Relaxed structures from a DFT study of a free-standing (001) film of 3 cation layers cut from α-PbO2-type (Pbcn) GeO2; indexed on a 4.3 × 5.3 × 4.8 Å cell, bare

They can include metastable forms, forms that only their symmetry keeps from distorting, and reference structures, such as a clean host or a free molecule. Many lattices were held, and may come from another functional. Learned potentials proposed many of the starting structures, and made any amorphous part.

A film (6 Ge and 12 O atoms), relaxed in r2SCAN+rVV10:
18
Lattice="4.3053 0 0 0 5.3237 0 0 0 20.7" pbc="T T F"
O 3.556 2.043 7.011
O 2.905 4.705 7.011
Ge 3.909 0.585 7.911
Ge 2.552 3.247 7.911
O 1.345 2.145 8.644
O 0.811 4.807 8.644
O 3.235 0.691 9.606
O 3.226 3.353 9.605
Ge 2.154 1.982 10.35
Ge 0.002 4.644 10.35
O 1.074 0.691 11.095
O 1.082 3.352 11.095
O 2.964 2.146 12.057
O 3.497 4.807 12.057
Ge 0.398 0.588 12.789
Ge 1.757 3.249 12.789
O 0.753 2.045 13.689
O 1.402 4.707 13.689

A film (6 Ge and 12 O atoms), relaxed in r2SCAN+rVV10:
18
Lattice="4.3053 0 0 0 5.3237 0 0 0 20.9" pbc="T T F"
O 2.746 1.847 6.995
O 2.9 4.509 7.11
Ge 2.26 0.519 8.063
Ge 2.26 3.175 8.062
O 1.024 4.509 8.693
O 1.256 1.847 8.957
O 3.22 0.531 9.655
O 3.22 3.163 9.655
Ge 0.043 4.509 10.267
Ge 2.196 1.847 10.634
O 1.067 0.501 11.245
O 1.067 3.193 11.245
O 3.409 4.509 11.944
O 3.177 1.847 12.207
Ge 0.107 0.513 12.838
Ge 0.107 3.181 12.838
O 0.747 1.847 13.791
O 0.595 4.509 13.905
